Relaxed structures: PtTe2 on GeS

In the stack, the two sheets are strained by up to about 3% to share a cell.

The stack (Ge24Pt14S24Te28), relaxed in r2SCAN+rVV10:
90
Lattice="10.5395 0 0 0 18.2753 0 0 0 22.7279" pbc="T T F"
Ge 1.756 2.621 6.979
Ge 5.273 2.615 6.993
Ge 8.789 2.625 7.017
Ge 1.749 7.179 7.002
Ge 5.27 7.185 7.013
Ge 8.784 7.188 7.012
Ge 1.749 11.752 7.019
Ge 5.272 11.761 7
Ge 8.78 11.75 7.015
Ge 1.757 16.335 6.999
Ge 5.273 16.331 6.978
Ge 8.785 16.327 7.021
S 3.516 4.234 7.228
S 3.51 8.802 7.215
S 0.003 4.232 7.304
S 7.032 4.233 7.288
S 0 8.802 7.261
S 7.029 8.799 7.312
S 3.504 13.367 7.287
S 7.032 13.37 7.315
S 10.534 13.368 7.27
S 3.511 17.94 7.295
S 7.032 17.94 7.301
S 10.537 17.936 7.316
S 1.766 1.961 9.304
S 5.263 1.974 9.324
S 1.76 6.544 9.345
S 5.244 6.533 9.349
S 8.783 6.525 9.349
S 5.261 11.108 9.316
S 1.759 15.657 9.316
S 5.274 15.68 9.29
S 8.782 1.945 9.355
S 1.753 11.099 9.357
S 8.789 11.101 9.352
S 8.788 15.656 9.356
Ge 3.514 9.463 9.545
Ge 0.017 0.341 9.639
Ge 3.513 0.345 9.625
Ge 7.008 0.341 9.63
Ge 0.01 4.913 9.643
Ge 3.49 4.882 9.569
Ge 7.009 4.919 9.608
Ge 0.003 9.454 9.608
Ge 7.021 9.498 9.632
Ge 0.01 14.02 9.602
Ge 3.528 14.058 9.597
Ge 7.017 14.057 9.641
Te 4.828 1.025 12.924
Te 1.05 2.341 12.923
Te 7.85 3.648 12.925
Te 4.089 4.958 12.939
Te 0.307 6.251 12.922
Te 7.083 7.551 12.912
Te 3.313 8.867 12.944
Te 10.095 10.19 12.933
Te 6.344 11.475 12.917
Te 2.564 12.775 12.918
Te 9.335 14.096 12.928
Te 5.578 15.392 12.924
Te 1.812 16.711 12.917
Te 8.602 18.008 12.92
Pt 0.312 0.169 14.326
Pt 7.09 1.47 14.313
Pt 3.323 2.772 14.307
Pt 10.1 4.082 14.327
Pt 6.344 5.387 14.329
Pt 2.566 6.686 14.325
Pt 9.339 7.999 14.303
Pt 5.584 9.303 14.312
Pt 1.813 10.611 14.331
Pt 8.588 11.921 14.325
Pt 4.828 13.219 14.308
Pt 1.065 14.527 14.309
Pt 7.834 15.834 14.317
Pt 4.07 17.135 14.315
Te 2.574 0.606 15.71
Te 9.342 1.911 15.715
Te 5.581 3.203 15.71
Te 1.823 4.506 15.718
Te 8.603 5.837 15.715
Te 4.83 7.128 15.713
Te 1.054 8.424 15.715
Te 7.84 9.739 15.706
Te 4.079 11.046 15.708
Te 0.311 12.359 15.716
Te 7.079 13.663 15.712
Te 3.319 14.957 15.702
Te 10.097 16.266 15.709
Te 6.33 17.574 15.713
